Relaxed structures from a DFT study of Mn at the coincidence interface of Ru(0001) with N-terminated TiN(111)

They can include metastable forms and reference structures, such as a clean host or a free molecule. Learned potentials proposed many of the starting structures, and made any amorphous part.

A periodic cell (MnN52Ru95Ti39, net moment 3.3 μB), relaxed in r2SCAN with the first 42 atoms held:
187
Lattice="10.8172 0 0 -5.4086 9.368 0 0 0 21.232" pbc="T T T"
Ti 9.142 0.447 17.533
Ti 2.053 4.12 17.533
Ti -0.006 6.266 17.526
Ti 2.904 6.96 17.526
Ti -2.039 8.423 17.533
Ti 0.849 9.133 17.526
Ti 4.146 1.973 17.613
Ti 7.047 2.635 17.568
Ti -0.863 3.334 17.613
Ti 4.995 4.84 17.568
Ti -2.886 5.515 17.568
Ti 5.872 7.684 17.613
Ti 1.249 1.207 17.658
N 6.658 4.33 18.434
N 5.812 1.442 18.498
N 8.687 2.13 18.496
N 3.737 3.673 18.496
N -1.236 5.042 18.498
N 4.58 6.506 18.498
N -3.269 7.188 18.496
N 1.652 5.78 18.646
N -0.401 7.94 18.646
N 2.496 8.638 18.646
N 2.963 0.699 18.653
N 0.832 2.946 18.653
N 5.36 9.345 18.653
Ru 1.287 4.35 20.306
Ru -1.457 8.971 20.306
Ru 3.917 9.037 20.306
Ru 2.669 1.918 20.371
Ru 5.381 1.933 20.412
Ru 8.085 2.048 20.424
Ru -0.076 2.082 20.371
Ru 3.967 4.235 20.424
Ru 6.658 4.33 20.426
Ru -1.445 4.423 20.412
Ru 2.571 6.641 20.393
Ru 5.22 6.634 20.412
Ru -2.897 6.708 20.424
Ru -0.116 6.714 20.393
Ru -4.254 8.991 20.371
Ru 1.291 9.004 20.393
Ru -0.1 0.435 1.209
Ru 2.601 0.415 1.209
Ru 5.302 0.413 1.223
Ru 8.021 0.427 1.212
Ru -1.432 2.775 1.239
Ru 1.266 2.764 1.212
Ru 3.958 2.75 1.239
Ru -2.807 5.109 1.25
Ru -0.081 5.104 1.225
Ru 2.61 5.103 1.215
Ru -4.167 7.461 1.24
Ru -1.452 7.452 1.214
Ru 1.256 7.451 1.211
Ru 3.955 7.465 1.224
Ru 6.67 2.772 1.256
Ru 5.313 5.101 1.25
Ru 1.271 4.325 3.345
Ru -0.089 6.666 3.345
Ru 2.618 6.662 3.346
Ru -1.441 9 3.344
Ru 3.966 9.011 3.341
Ru -0.082 1.987 3.358
Ru 2.62 1.976 3.358
Ru 5.331 1.976 3.36
Ru 8.028 1.988 3.357
Ru -1.44 4.333 3.371
Ru 3.975 4.317 3.37
Ru 6.674 4.322 3.369
Ru -2.795 6.664 3.357
Ru 5.312 6.66 3.358
Ru -4.148 9.007 3.356
Ru 1.268 9.009 3.352
Ru -0.073 0.411 5.496
Ru 2.63 0.425 5.497
Ru 5.331 0.416 5.515
Ru 8.035 0.409 5.504
Ru -1.429 2.756 5.5
Ru 1.271 2.761 5.499
Ru 3.977 2.762 5.502
Ru 6.678 2.762 5.528
Ru -2.779 5.097 5.511
Ru -0.077 5.098 5.527
Ru 2.63 5.104 5.52
Ru 5.341 5.104 5.516
Ru -4.128 7.446 5.5
Ru -1.425 7.443 5.515
Ru 1.275 7.446 5.517
Ru 3.983 7.443 5.519
Ru -0.065 1.968 7.603
Ru 2.637 1.983 7.61
Ru 5.351 1.983 7.648
Ru 8.03 1.985 7.626
Ru 1.29 4.318 7.623
Ru 4.018 4.325 7.649
Ru -2.769 6.636 7.637
Ru 2.632 6.668 7.65
Ru 5.349 6.651 7.65
Ru -4.115 9.004 7.606
Ru -1.424 9.002 7.62
Ru 3.993 9.007 7.61
Ru -1.433 4.313 7.664
Ru 6.69 4.302 7.676
Ru -0.057 6.654 7.65
Ru 1.278 9.005 7.664
Ru 8.066 0.321 9.704
Ru -0.045 0.365 9.658
Ru 5.327 0.416 9.734
Ru 2.663 0.475 9.659
Ru -1.433 2.664 9.684
Ru 1.227 2.758 9.655
Ru 3.913 2.844 9.709
Ru -0.082 5.076 9.726
Ru 2.614 5.13 9.694
Ru 1.289 7.436 9.73
Ru 4.031 7.427 9.687
Ru -4.015 7.453 9.683
Ru -1.365 7.47 9.68
Ru -2.684 5.088 9.809
Ru 5.342 5.191 9.811
Mn 6.657 2.732 9.947
N 6.646 4.361 11.332
N 1.616 5.796 11.446
N 5.809 1.459 11.468
N 8.695 2.178 11.526
N -1.263 5.09 11.475
N 4.521 6.489 11.484
N -0.413 7.953 11.473
N 2.462 8.642 11.487
N 10.763 0.035 11.631
N 2.895 0.703 11.633
N 0.829 2.921 11.619
N 3.694 3.599 11.572
N -3.376 7.25 11.593
Ti 4.582 0.242 12.546
Ti 7.491 0.97 12.543
Ti -0.44 1.734 12.496
Ti 2.476 2.389 12.51
Ti 5.373 3.106 12.532
Ti 8.308 3.887 12.501
Ti 3.271 5.275 12.544
Ti 6.176 6.022 12.488
Ti -1.697 6.78 12.531
Ti 4.111 8.178 12.541
Ti -3.8 8.911 12.509
Ti 0.39 4.608 12.56
Ti 1.23 7.459 12.578
N 9.134 0.487 13.85
N 4.148 1.942 13.848
N 7.051 2.665 13.813
N -0.865 3.378 13.834
N 4.981 4.822 13.809
N -2.932 5.535 13.813
N -0.023 6.261 13.827
N 2.898 6.976 13.828
N 0.814 9.147 13.827
N 1.224 1.218 13.89
N 2.052 4.099 13.852
N 5.808 7.695 13.852
N -2.091 8.427 13.859
Ti 5.812 1.438 15.041
Ti 8.714 2.173 15.035
Ti 3.727 3.628 15.043
Ti 6.644 4.338 15.007
Ti -1.242 5.061 15.039
Ti 1.653 5.802 15.043
Ti 4.548 6.51 15.033
Ti -3.333 7.215 15.041
Ti -0.412 7.921 15.039
Ti 2.459 8.651 15.04
Ti 10.798 0.01 15.071
Ti 2.911 0.74 15.069
Ti 0.812 2.901 15.069
N 7.486 0.968 16.24
N 5.395 3.132 16.213
N 8.315 3.854 16.212
N 3.312 5.294 16.241
N 6.231 6.022 16.212
N -1.672 6.743 16.239
N 4.57 0.251 16.255
N -0.414 1.692 16.283
N 2.479 2.402 16.285
N 0.407 4.576 16.256
N 1.24 7.457 16.265
N 4.15 8.177 16.254
N -3.759 8.91 16.281

A periodic cell (MnN52Ru95Ti39, net moment 3 μB), relaxed in r2SCAN with the first 42 atoms held:
187
Lattice="10.8172 0 0 -5.4086 9.368 0 0 0 21.232" pbc="T T T"
Ti 9.142 0.447 17.533
Ti 2.053 4.12 17.533
Ti -0.006 6.266 17.526
Ti 2.904 6.96 17.526
Ti -2.039 8.423 17.533
Ti 0.849 9.133 17.526
Ti 4.146 1.973 17.613
Ti 7.047 2.635 17.568
Ti -0.863 3.334 17.613
Ti 4.995 4.84 17.568
Ti -2.886 5.515 17.568
Ti 5.872 7.684 17.613
Ti 1.249 1.207 17.658
N 6.658 4.33 18.434
N 5.812 1.442 18.498
N 8.687 2.13 18.496
N 3.737 3.673 18.496
N -1.236 5.042 18.498
N 4.58 6.506 18.498
N -3.269 7.188 18.496
N 1.652 5.78 18.646
N -0.401 7.94 18.646
N 2.496 8.638 18.646
N 2.963 0.699 18.653
N 0.832 2.946 18.653
N 5.36 9.345 18.653
Ru 1.287 4.35 20.306
Ru -1.457 8.971 20.306
Ru 3.917 9.037 20.306
Ru 2.669 1.918 20.371
Ru 5.381 1.933 20.412
Ru 8.085 2.048 20.424
Ru -0.076 2.082 20.371
Ru 3.967 4.235 20.424
Ru 6.658 4.33 20.426
Ru -1.445 4.423 20.412
Ru 2.571 6.641 20.393
Ru 5.22 6.634 20.412
Ru -2.897 6.708 20.424
Ru -0.116 6.714 20.393
Ru -4.254 8.991 20.371
Ru 1.291 9.004 20.393
Ru -0.108 0.436 1.212
Ru 2.595 0.419 1.212
Ru 5.293 0.414 1.222
Ru 8.014 0.43 1.211
Ru -1.439 2.776 1.241
Ru 1.258 2.769 1.212
Ru 3.95 2.751 1.241
Ru -0.086 5.107 1.222
Ru 2.6 5.105 1.212
Ru -4.174 7.465 1.241
Ru -1.461 7.457 1.211
Ru 1.248 7.453 1.218
Ru 3.947 7.471 1.222
Ru 6.662 2.775 1.251
Ru -2.814 5.112 1.25
Ru 5.307 5.105 1.25
Ru -0.106 6.673 3.348
Ru 2.601 6.669 3.348
Ru 1.251 9.015 3.348
Ru -0.1 1.992 3.362
Ru 2.603 1.981 3.362
Ru 5.314 1.982 3.359
Ru 8.011 1.992 3.355
Ru -1.455 4.341 3.359
Ru 1.256 4.333 3.357
Ru 3.956 4.325 3.355
Ru 6.658 4.33 3.362
Ru -2.813 6.671 3.355
Ru 5.295 6.666 3.359
Ru -4.167 9.014 3.361
Ru -1.456 9.005 3.357
Ru 3.946 9.019 3.356
Ru -0.104 0.423 5.504
Ru 2.603 0.43 5.504
Ru 5.299 0.431 5.52
Ru 8.004 0.425 5.515
Ru -1.456 2.764 5.499
Ru 1.242 2.771 5.504
Ru 3.946 2.771 5.498
Ru 6.647 2.775 5.507
Ru -2.809 5.103 5.508
Ru -0.105 5.107 5.52
Ru 2.6 5.117 5.514
Ru 5.312 5.116 5.508
Ru -4.157 7.457 5.499
Ru -1.453 7.45 5.514
Ru 1.247 7.453 5.538
Ru 3.956 7.457 5.519
Ru -0.106 1.982 7.609
Ru 2.596 1.992 7.609
Ru 7.985 2.005 7.632
Ru 1.257 4.333 7.622
Ru 3.978 4.341 7.632
Ru -2.812 6.643 7.632
Ru -4.156 9.015 7.609
Ru -1.459 9.004 7.623
Ru 3.945 9.021 7.623
Ru 5.305 1.999 7.653
Ru -1.467 4.324 7.652
Ru 6.656 4.329 7.681
Ru -0.082 6.674 7.654
Ru 2.587 6.691 7.653
Ru 5.313 6.665 7.651
Ru 1.237 8.993 7.655
Ru -0.077 0.379 9.662
Ru 8.001 0.394 9.699
Ru 2.625 0.476 9.661
Ru 5.273 0.476 9.721
Ru -1.496 2.668 9.683
Ru 1.192 2.769 9.662
Ru 3.885 2.852 9.682
Ru -0.135 5.061 9.718
Ru 2.576 5.133 9.698
Ru -4.057 7.468 9.683
Ru -1.43 7.463 9.699
Ru 4.01 7.452 9.718
Ru 6.585 2.72 9.793
Ru -2.733 5.072 9.79
Ru 5.297 5.197 9.791
Mn 1.246 7.452 9.966
N 6.659 4.329 11.296
N 1.631 5.813 11.448
N -0.362 7.947 11.445
N 2.48 8.604 11.447
N 5.857 1.429 11.48
N -1.244 5.09 11.482
N 4.545 6.476 11.481
N 10.786 0.021 11.631
N 2.919 0.693 11.631
N 8.772 2.162 11.573
N 0.861 2.911 11.632
N 3.723 3.585 11.573
N -3.335 7.247 11.571
Ti 4.602 0.229 12.548
Ti 7.53 0.954 12.531
Ti -0.394 1.717 12.512
Ti 2.513 2.378 12.51
Ti 5.42 3.097 12.489
Ti 8.349 3.876 12.489
Ti 0.424 4.602 12.546
Ti 3.299 5.266 12.531
Ti 6.21 6.023 12.488
Ti -1.668 6.775 12.533
Ti 4.133 8.165 12.545
Ti -3.776 8.898 12.511
Ti 1.25 7.455 12.636
N 4.17 1.937 13.842
N 7.069 2.656 13.803
N -0.842 3.373 13.842
N 5.003 4.814 13.802
N -2.913 5.524 13.802
N -0.007 6.251 13.832
N 2.92 6.966 13.832
N 5.829 7.682 13.841
N 0.836 9.144 13.833
N 9.154 0.476 13.852
N 1.25 1.208 13.898
N 2.072 4.097 13.852
N -2.068 8.42 13.852
Ti 5.825 1.428 15.034
Ti 8.73 2.166 15.036
Ti 3.747 3.619 15.036
Ti 6.659 4.331 15
Ti -1.229 5.061 15.033
Ti 1.67 5.795 15.047
Ti 4.561 6.504 15.033
Ti -3.32 7.207 15.036
Ti -0.398 7.918 15.047
Ti 2.476 8.648 15.047
Ti 2.921 0.731 15.072
Ti 0.826 2.896 15.072
Ti 5.408 9.366 15.072
N 7.496 0.966 16.24
N 5.407 3.129 16.209
N 8.324 3.848 16.209
N 3.325 5.288 16.239
N 6.243 6.015 16.209
N -1.663 6.739 16.24
N 4.579 0.249 16.256
N -0.403 1.688 16.283
N 2.491 2.399 16.283
N 0.416 4.572 16.256
N 1.249 7.453 16.269
N 4.162 8.172 16.256
N -3.748 8.905 16.283

A periodic cell (MnN52Ru95Ti39, net moment 2.8 μB), relaxed in r2SCAN with the first 42 atoms held:
187
Lattice="10.8172 0 0 -5.4086 9.368 0 0 0 21.232" pbc="T T T"
Ti 9.142 0.447 17.533
Ti 2.053 4.12 17.533
Ti -0.006 6.266 17.526
Ti 2.904 6.96 17.526
Ti -2.039 8.423 17.533
Ti 0.849 9.133 17.526
Ti 4.146 1.973 17.613
Ti 7.047 2.635 17.568
Ti -0.863 3.334 17.613
Ti 4.995 4.84 17.568
Ti -2.886 5.515 17.568
Ti 5.872 7.684 17.613
Ti 1.249 1.207 17.658
N 6.658 4.33 18.434
N 5.812 1.442 18.498
N 8.687 2.13 18.496
N 3.737 3.673 18.496
N -1.236 5.042 18.498
N 4.58 6.506 18.498
N -3.269 7.188 18.496
N 1.652 5.78 18.646
N -0.401 7.94 18.646
N 2.496 8.638 18.646
N 2.963 0.699 18.653
N 0.832 2.946 18.653
N 5.36 9.345 18.653
Ru 1.287 4.35 20.306
Ru -1.457 8.971 20.306
Ru 3.917 9.037 20.306
Ru 2.669 1.918 20.371
Ru 5.381 1.933 20.412
Ru 8.085 2.048 20.424
Ru -0.076 2.082 20.371
Ru 3.967 4.235 20.424
Ru 6.658 4.33 20.426
Ru -1.445 4.423 20.412
Ru 2.571 6.641 20.393
Ru 5.22 6.634 20.412
Ru -2.897 6.708 20.424
Ru -0.116 6.714 20.393
Ru -4.254 8.991 20.371
Ru 1.291 9.004 20.393
Ru -0.107 0.445 1.21
Ru 2.595 0.425 1.211
Ru 5.296 0.422 1.224
Ru 8.014 0.437 1.222
Ru -1.438 2.781 1.24
Ru 1.258 2.773 1.211
Ru 3.953 2.757 1.242
Ru -2.813 5.118 1.249
Ru -0.086 5.113 1.224
Ru 2.602 5.113 1.215
Ru -4.173 7.47 1.24
Ru -1.459 7.462 1.212
Ru 1.25 7.458 1.21
Ru 3.948 7.474 1.222
Ru 6.663 2.78 1.251
Ru 5.307 5.111 1.251
Ru 1.258 4.344 3.349
Ru -0.102 6.685 3.342
Ru -1.455 9.019 3.343
Ru 1.255 9.029 3.346
Ru 3.951 9.032 3.347
Ru -0.098 2.005 3.37
Ru 2.606 1.995 3.36
Ru 5.319 1.994 3.371
Ru 8.015 2.004 3.361
Ru 3.959 4.339 3.358
Ru 6.66 4.343 3.364
Ru -1.451 4.353 3.359
Ru -2.81 6.682 3.353
Ru 2.604 6.684 3.357
Ru 5.299 6.678 3.358
Ru -4.163 9.027 3.357
Ru -0.098 0.444 5.499
Ru 8.01 0.448 5.539
Ru 2.607 0.455 5.494
Ru 5.308 0.452 5.52
Ru -1.454 2.787 5.501
Ru 1.245 2.79 5.504
Ru 3.952 2.796 5.502
Ru 6.656 2.798 5.51
Ru -2.803 5.126 5.506
Ru -0.098 5.131 5.522
Ru 2.603 5.142 5.52
Ru 5.316 5.138 5.511
Ru -4.15 7.476 5.499
Ru -1.445 7.474 5.51
Ru 1.254 7.475 5.513
Ru 3.958 7.474 5.517
Ru -0.106 2.006 7.614
Ru 2.602 2.021 7.606
Ru 5.312 2.032 7.65
Ru 1.262 4.355 7.621
Ru 3.977 4.377 7.633
Ru -2.796 6.673 7.632
Ru 5.319 6.697 7.649
Ru -4.14 9.04 7.601
Ru -1.458 9.039 7.607
Ru 3.951 9.049 7.627
Ru 7.99 2.012 7.663
Ru -1.456 4.36 7.652
Ru 6.666 4.362 7.676
Ru -0.079 6.701 7.653
Ru 2.6 6.732 7.669
Ru 1.258 9.044 7.653
Ru -0.044 0.398 9.659
Ru 2.641 0.505 9.652
Ru 5.288 0.519 9.696
Ru -1.462 2.72 9.706
Ru 1.198 2.789 9.658
Ru 3.887 2.896 9.684
Ru -0.113 5.115 9.709
Ru 2.56 5.18 9.687
Ru -4.04 7.493 9.685
Ru -1.391 7.515 9.679
Ru 4.01 7.458 9.723
Mn 8.021 0.472 9.85
Ru 6.556 2.812 9.799
Ru -2.731 5.104 9.789
Ru 5.306 5.236 9.779
Ru 1.252 7.507 9.806
N 6.645 4.33 11.317
N 2.482 8.59 11.428
N 5.877 1.397 11.48
N 8.724 2.093 11.527
N -1.24 5.071 11.473
N 1.655 5.771 11.481
N 4.537 6.461 11.485
N -0.382 7.917 11.468
N 10.778 0.007 11.622
N 2.918 0.68 11.631
N 0.855 2.897 11.627
N 3.733 3.561 11.592
N -3.358 7.233 11.58
Ti 4.599 0.213 12.54
Ti -0.409 1.7 12.499
Ti 2.505 2.365 12.51
Ti 5.425 3.061 12.482
Ti 8.345 3.849 12.467
Ti 0.424 4.589 12.547
Ti 3.304 5.245 12.54
Ti 6.205 6.003 12.502
Ti -1.679 6.752 12.522
Ti 4.131 8.148 12.548
Ti -3.782 8.889 12.509
Ti 7.519 0.933 12.61
Ti 1.25 7.433 12.593
N 4.17 1.921 13.845
N 7.068 2.642 13.805
N -0.852 3.355 13.83
N 4.999 4.799 13.813
N -2.916 5.507 13.798
N -0.008 6.236 13.828
N 2.914 6.954 13.835
N 5.821 7.671 13.843
N 0.83 9.119 13.833
N 9.158 0.462 13.856
N 1.244 1.196 13.891
N 2.069 4.079 13.858
N -2.074 8.406 13.852
Ti 5.819 1.414 15.044
Ti 8.731 2.153 15.04
Ti 3.746 3.608 15.038
Ti 6.659 4.31 14.993
Ti -1.237 5.045 15.028
Ti 1.667 5.782 15.046
Ti 4.562 6.496 15.043
Ti -3.321 7.197 15.037
Ti -0.395 7.908 15.036
Ti 2.917 0.717 15.071
Ti 0.823 2.881 15.07
Ti 2.473 8.632 15.051
Ti 5.397 9.359 15.066
N 7.494 0.956 16.243
N 5.405 3.119 16.212
N 8.325 3.841 16.21
N 3.323 5.28 16.24
N 6.242 6.008 16.208
N -1.666 6.73 16.237
N 4.576 0.24 16.256
N -0.403 1.682 16.286
N 2.488 2.391 16.283
N 0.414 4.566 16.253
N 1.247 7.445 16.267
N 4.16 8.164 16.259
N -3.748 8.897 16.282

A periodic cell (MnN52Ru95Ti39, net moment 2.7 μB), relaxed in r2SCAN with the first 42 atoms held:
187
Lattice="10.8172 0 0 -5.4086 9.368 0 0 0 21.232" pbc="T T T"
Ti 9.142 0.447 17.533
Ti 2.053 4.12 17.533
Ti -0.006 6.266 17.526
Ti 2.904 6.96 17.526
Ti -2.039 8.423 17.533
Ti 0.849 9.133 17.526
Ti 4.146 1.973 17.613
Ti 7.047 2.635 17.568
Ti -0.863 3.334 17.613
Ti 4.995 4.84 17.568
Ti -2.886 5.515 17.568
Ti 5.872 7.684 17.613
Ti 1.249 1.207 17.658
N 6.658 4.33 18.434
N 5.812 1.442 18.498
N 8.687 2.13 18.496
N 3.737 3.673 18.496
N -1.236 5.042 18.498
N 4.58 6.506 18.498
N -3.269 7.188 18.496
N 1.652 5.78 18.646
N -0.401 7.94 18.646
N 2.496 8.638 18.646
N 2.963 0.699 18.653
N 0.832 2.946 18.653
N 5.36 9.345 18.653
Ru 1.287 4.35 20.306
Ru -1.457 8.971 20.306
Ru 3.917 9.037 20.306
Ru 2.669 1.918 20.371
Ru 5.381 1.933 20.412
Ru 8.085 2.048 20.424
Ru -0.076 2.082 20.371
Ru 3.967 4.235 20.424
Ru 6.658 4.33 20.426
Ru -1.445 4.423 20.412
Ru 2.571 6.641 20.393
Ru 5.22 6.634 20.412
Ru -2.897 6.708 20.424
Ru -0.116 6.714 20.393
Ru -4.254 8.991 20.371
Ru 1.291 9.004 20.393
Ru -0.104 0.441 1.21
Ru 2.598 0.423 1.209
Ru 5.298 0.419 1.223
Ru 8.017 0.434 1.212
Ru -1.436 2.78 1.249
Ru 1.262 2.773 1.209
Ru 3.954 2.757 1.241
Ru -0.084 5.111 1.223
Ru 2.604 5.11 1.215
Ru -4.171 7.468 1.242
Ru -1.457 7.46 1.212
Ru 1.253 7.457 1.21
Ru 3.952 7.474 1.225
Ru 6.666 2.78 1.251
Ru -2.811 5.116 1.251
Ru 5.312 5.109 1.253
Ru -0.097 6.682 3.342
Ru 2.61 6.678 3.345
Ru -1.449 9.016 3.341
Ru 1.259 9.023 3.341
Ru -0.091 2.002 3.362
Ru 2.612 1.991 3.357
Ru 5.321 1.991 3.357
Ru 8.02 2.002 3.358
Ru -1.446 4.348 3.363
Ru 1.262 4.341 3.354
Ru 3.965 4.335 3.36
Ru 6.668 4.339 3.374
Ru -2.805 6.679 3.356
Ru 5.304 6.676 3.363
Ru -4.157 9.022 3.357
Ru 3.956 9.03 3.352
Ru -0.089 0.434 5.496
Ru 2.615 0.448 5.498
Ru 5.315 0.447 5.518
Ru 8.021 0.441 5.51
Ru -1.446 2.781 5.518
Ru 1.259 2.788 5.496
Ru 3.961 2.789 5.497
Ru 6.662 2.793 5.503
Ru -2.795 5.12 5.51
Ru -0.087 5.126 5.518
Ru 2.612 5.129 5.52
Ru 5.329 5.132 5.516
Ru -4.142 7.47 5.502
Ru -1.44 7.468 5.512
Ru 1.262 7.469 5.51
Ru 3.97 7.476 5.526
Ru -0.095 2.007 7.61
Ru 2.615 2.012 7.604
Ru 7.999 2.025 7.636
Ru 1.266 4.345 7.632
Ru 3.996 4.365 7.636
Ru -2.787 6.661 7.638
Ru -0.077 6.691 7.642
Ru 2.622 6.705 7.646
Ru -4.136 9.035 7.604
Ru -1.447 9.033 7.614
Ru 1.26 9.031 7.643
Ru 3.968 9.055 7.634
Ru 5.326 2.024 7.652
Ru -1.446 4.34 7.663
Ru 6.687 4.345 7.689
Ru 5.328 6.688 7.655
Ru -0.043 0.386 9.665
Ru 7.998 0.385 9.707
Ru 2.642 0.497 9.66
Ru 5.313 0.491 9.691
Ru 1.219 2.784 9.667
Ru 3.903 2.878 9.681
Ru -0.062 5.141 9.727
Ru 2.585 5.168 9.686
Ru -4.031 7.487 9.684
Ru -1.377 7.499 9.685
Ru 1.271 7.481 9.7
Ru 4.001 7.474 9.712
Mn -1.469 2.685 9.786
Ru 6.576 2.761 9.832
Ru -2.707 5.106 9.823
Ru 5.322 5.224 9.8
N 6.645 4.332 11.293
N 5.844 1.42 11.482
N -1.255 5.024 11.451
N 1.629 5.765 11.459
N 4.535 6.467 11.478
N -0.403 7.919 11.483
N 2.49 8.614 11.468
N 10.777 0.007 11.631
N 2.907 0.683 11.633
N 8.767 2.142 11.555
N 0.839 2.892 11.626
N 3.721 3.565 11.585
N -3.368 7.23 11.582
Ti 4.587 0.209 12.539
Ti 7.518 0.939 12.535
Ti -0.403 1.691 12.529
Ti 2.496 2.369 12.509
Ti 5.402 3.073 12.515
Ti 8.331 3.85 12.519
Ti 3.287 5.251 12.533
Ti 6.19 6.002 12.504
Ti -1.69 6.742 12.51
Ti -3.786 8.884 12.512
Ti 0.406 4.578 12.554
Ti 1.238 7.437 12.57
Ti 4.128 8.147 12.557
N 4.162 1.926 13.846
N 7.064 2.644 13.804
N -0.852 3.36 13.846
N 4.992 4.801 13.809
N -2.922 5.511 13.803
N -0.016 6.239 13.822
N 2.905 6.955 13.826
N 5.821 7.672 13.848
N 0.829 9.128 13.824
N 9.146 0.466 13.856
N 1.243 1.196 13.898
N 2.063 4.081 13.854
N -2.076 8.405 13.851
Ti 5.821 1.422 15.035
Ti 8.721 2.155 15.038
Ti 3.739 3.614 15.04
Ti 6.652 4.321 15.008
Ti -1.238 5.048 15.036
Ti 1.663 5.787 15.041
Ti 4.556 6.494 15.037
Ti -3.323 7.193 15.032
Ti -0.401 7.906 15.036
Ti 2.468 8.635 15.04
Ti 2.914 0.725 15.071
Ti 0.816 2.886 15.076
Ti 5.402 9.356 15.078
N 7.491 0.956 16.24
N 5.401 3.12 16.212
N 8.32 3.842 16.212
N 3.318 5.284 16.241
N 6.238 6.01 16.212
N -1.665 6.734 16.238
N 4.577 0.24 16.252
N -0.406 1.681 16.286
N 2.486 2.392 16.284
N 0.411 4.568 16.255
N 1.245 7.447 16.264
N 4.156 8.165 16.257
N -3.75 8.899 16.282
